Relaxed structures: P63/mmc Sm(0001) on I4/mmm TiAl3(112)

14 cells of Sm(0001) on 6 of TiAl3(112), with [11-20] along [1-31]; the film is strained by +2.3% and +0.1% in the plane and −0.7% along its normal. The learned potential PET-MAD placed the film on the substrate, for up to three pairs of terminations. DFT then relaxed up to 6 Å on each side of the interface, with the rest of the substrate held and the rest of the film rigid, and the same atoms of each slab alone.

The interface (Al108Sm56Ti36), relaxed in r2SCAN+rVV10:
200
Lattice="5.0545 5.3961 0 -15.1633 16.1884 0 0 0 35.84" pbc="T T F"
Al 0.319 1.389 6.647
Al 0.317 4.015 6.648
Al -2.335 5.4 6.593
Al 2.72 5.4 6.593
Al -4.735 6.785 6.647
Al 0.319 6.785 6.647
Al -4.737 9.411 6.648
Al 0.317 9.411 6.648
Al -7.389 10.796 6.593
Al -2.335 10.796 6.593
Al -9.789 12.181 6.647
Al -4.735 12.181 6.647
Al -9.791 14.807 6.648
Al -4.737 14.807 6.648
Al -12.444 16.192 6.593
Al -7.389 16.192 6.593
Al -9.789 17.577 6.647
Al -9.791 20.203 6.648
Ti -2.141 2.7 6.7
Ti -7.196 8.097 6.7
Ti -2.141 8.097 6.7
Ti -12.25 13.493 6.7
Ti -7.196 13.493 6.7
Ti -12.25 18.889 6.7
Al -3.244 4.047 8.918
Al 1.81 4.047 8.918
Ti -0.726 5.397 8.89
Ti 4.329 5.397 8.89
Al -3.245 6.745 8.918
Al 1.809 6.745 8.918
Al -8.299 9.443 8.918
Al -3.244 9.443 8.918
Ti -5.78 10.793 8.89
Ti -0.726 10.793 8.89
Al -8.3 12.141 8.918
Al -3.245 12.141 8.918
Al -13.353 14.839 8.918
Al -8.299 14.839 8.918
Ti -10.835 16.19 8.89
Ti -5.78 16.19 8.89
Al -13.354 17.537 8.918
Al -8.3 17.537 8.918
Al -0.694 2.699 8.953
Al -5.748 8.095 8.953
Al -0.694 8.095 8.953
Al -10.803 13.491 8.953
Al -5.748 13.491 8.953
Al -10.803 18.887 8.953
Ti 0.734 2.698 11.199
Al -1.793 4.047 11.199
Al 3.261 4.047 11.199
Al -4.321 5.396 11.199
Al 0.734 5.396 11.199
Al -1.793 6.745 11.199
Al 3.261 6.745 11.199
Ti -4.321 8.094 11.199
Ti 0.734 8.094 11.199
Al -6.848 9.443 11.199
Al -1.793 9.443 11.199
Al -9.375 10.792 11.199
Al -4.321 10.792 11.199
Al -6.848 12.141 11.199
Al -1.793 12.141 11.199
Ti -9.375 13.49 11.199
Ti -4.321 13.49 11.199
Al -11.902 14.839 11.199
Al -6.848 14.839 11.199
Al -14.43 16.188 11.199
Al -9.375 16.188 11.199
Al -11.902 17.537 11.199
Al -6.848 17.537 11.199
Ti -9.375 18.886 11.199
Al -0.353 1.349 13.481
Al 2.174 2.698 13.481
Al -0.353 4.047 13.481
Ti -2.88 5.396 13.481
Ti 2.174 5.396 13.481
Al -5.408 6.745 13.481
Al -0.353 6.745 13.481
Al -2.88 8.094 13.481
Al 2.174 8.094 13.481
Al -5.408 9.443 13.481
Al -0.353 9.443 13.481
Ti -7.935 10.792 13.481
Ti -2.88 10.792 13.481
Al -10.462 12.141 13.481
Al -5.408 12.141 13.481
Al -7.935 13.49 13.481
Al -2.88 13.49 13.481
Al -10.462 14.839 13.481
Al -5.408 14.839 13.481
Ti -12.989 16.188 13.481
Ti -7.935 16.188 13.481
Al -10.462 17.537 13.481
Al -7.935 18.886 13.481
Al -10.462 20.235 13.481
Al 1.097 1.311 15.73
Ti -1.468 2.695 15.706
Al 1.118 4.073 15.737
Al -3.998 9.45 15.713
Al -1.388 10.806 15.719
Ti -11.528 13.493 15.721
Al -6.461 16.174 15.688
Al -9.06 17.531 15.711
Al -1.445 5.397 15.778
Al 3.597 5.39 15.774
Al -3.952 6.747 15.801
Al 1.08 6.758 15.802
Ti -6.491 8.107 15.765
Ti -1.429 8.093 15.765
Al 1.097 9.439 15.812
Al -6.516 10.801 15.778
Al -9.007 12.138 15.784
Al -3.956 12.136 15.755
Ti -6.48 13.495 15.845
Al -9.008 14.85 15.777
Al -3.953 14.833 15.803
Al -11.557 16.179 15.78
Ti -11.537 18.875 15.845
Al -9.011 20.22 15.801
Al 0.116 2.686 17.767
Al -2.528 9.475 17.822
Al -7.486 17.524 17.765
Ti 0.042 5.393 18.027
Ti 4.995 5.392 18.038
Ti -5.025 10.824 17.971
Al -2.445 12.101 18.003
Ti -5.122 16.149 17.97
Al 2.56 4 18.136
Al -2.396 4.104 18.086
Al -2.498 6.764 18.114
Al 2.585 6.805 18.094
Al -5.066 8.148 18.125
Al -7.522 9.489 18.147
Ti -0.017 10.797 18.08
Al -7.504 12.118 18.142
Al -10.018 13.422 18.074
Al -12.473 14.784 18.08
Al -7.62 14.928 18.079
Ti -10.112 16.206 18.053
Al -12.689 17.434 18.115
Al -0.046 8.104 18.233
Al -4.898 13.486 18.178
Al -9.882 18.899 18.193
Sm 0.158 2.685 20.626
Sm -7.85 17.352 20.64
Sm -1.947 9.616 20.712
Sm -9.181 11.125 20.703
Sm -13.802 15.497 20.728
Sm -1.025 5.999 20.79
Sm -4.508 6.905 20.849
Sm 1.457 8.762 20.84
Sm -5.691 10.412 20.809
Sm -3.108 13.06 20.797
Sm -6.618 13.901 20.799
Sm -10.292 14.691 20.83
Sm -11.321 18.22 20.832
Sm 2.7 5.43 20.855
Sm -1.477 4.071 23.646
Sm -2.516 7.586 23.633
Sm -3.649 11.048 23.64
Sm -7.266 11.861 23.607
Sm -10.845 12.586 23.624
Sm -8.311 15.343 23.645
Sm -9.374 18.828 23.637
Sm -0.341 0.665 23.692
Sm 2.13 3.364 23.686
Sm 1.022 6.799 23.713
Sm -6.165 8.391 23.659
Sm -0.042 10.319 23.721
Sm -4.7 14.547 23.658
Sm -11.913 16.1 23.698
Sm 0.172 2.677 26.586
Sm 2.699 5.375 26.586
Sm -0.911 6.146 26.586
Sm -4.521 6.917 26.586
Sm 1.616 8.844 26.586
Sm -1.994 9.615 26.586
Sm -5.605 10.386 26.586
Sm -9.215 11.157 26.586
Sm -3.077 13.084 26.586
Sm -6.688 13.855 26.586
Sm -10.298 14.626 26.586
Sm -13.908 15.397 26.586
Sm -7.771 17.324 26.586
Sm -11.381 18.095 26.586
Sm -1.849 2.048 29.345
Sm 0.678 4.746 29.345
Sm -2.933 5.517 29.345
Sm -0.405 8.215 29.345
Sm -4.016 8.986 29.345
Sm -7.626 9.757 29.345
Sm -1.488 11.684 29.345
Sm -5.099 12.455 29.345
Sm -8.709 13.226 29.345
Sm -12.319 13.997 29.345
Sm -6.182 15.924 29.345
Sm -9.792 16.695 29.345
Sm -13.402 17.466 29.345
Sm -10.875 20.164 29.345

The strained slab of P63/mmc Sm(0001) alone (Sm56), relaxed in r2SCAN+rVV10:
56
Lattice="5.0545 5.3961 0 -15.1633 16.1884 0 0 0 21.6" pbc="T T F"
Sm 0.177 2.672 6.473
Sm 2.704 5.37 6.473
Sm -0.906 6.142 6.473
Sm -4.516 6.912 6.474
Sm 1.621 8.839 6.473
Sm -1.989 9.61 6.473
Sm -5.6 10.381 6.472
Sm -9.21 11.151 6.473
Sm -3.072 13.079 6.473
Sm -6.683 13.85 6.473
Sm -10.293 14.621 6.473
Sm -13.903 15.392 6.473
Sm -7.766 17.319 6.473
Sm -11.376 18.09 6.473
Sm -0.387 0.664 9.267
Sm 2.14 3.362 9.267
Sm -1.47 4.134 9.267
Sm 1.057 6.832 9.267
Sm -2.553 7.602 9.267
Sm -6.163 8.373 9.267
Sm -0.026 10.3 9.267
Sm -3.636 11.071 9.267
Sm -7.247 11.842 9.267
Sm -10.857 12.613 9.267
Sm -4.719 14.54 9.267
Sm -8.329 15.311 9.267
Sm -11.94 16.082 9.267
Sm -9.413 18.78 9.267
Sm 0.159 2.692 12.237
Sm 2.686 5.39 12.237
Sm -0.924 6.161 12.237
Sm -4.535 6.932 12.237
Sm 1.603 8.859 12.237
Sm -2.008 9.63 12.237
Sm -5.618 10.401 12.237
Sm -9.228 11.172 12.237
Sm -3.091 13.099 12.237
Sm -6.701 13.87 12.237
Sm -10.311 14.641 12.237
Sm -13.922 15.411 12.237
Sm -7.784 17.339 12.237
Sm -11.394 18.11 12.237
Sm -1.863 2.063 14.996
Sm 0.665 4.761 14.996
Sm -2.946 5.532 14.996
Sm -0.419 8.23 14.996
Sm -4.029 9.001 14.996
Sm -7.639 9.772 14.996
Sm -1.502 11.699 14.996
Sm -5.112 12.47 14.996
Sm -8.722 13.241 14.996
Sm -12.332 14.012 14.996
Sm -6.195 15.939 14.996
Sm -9.805 16.71 14.996
Sm -13.416 17.481 14.996
Sm -10.888 20.179 14.996
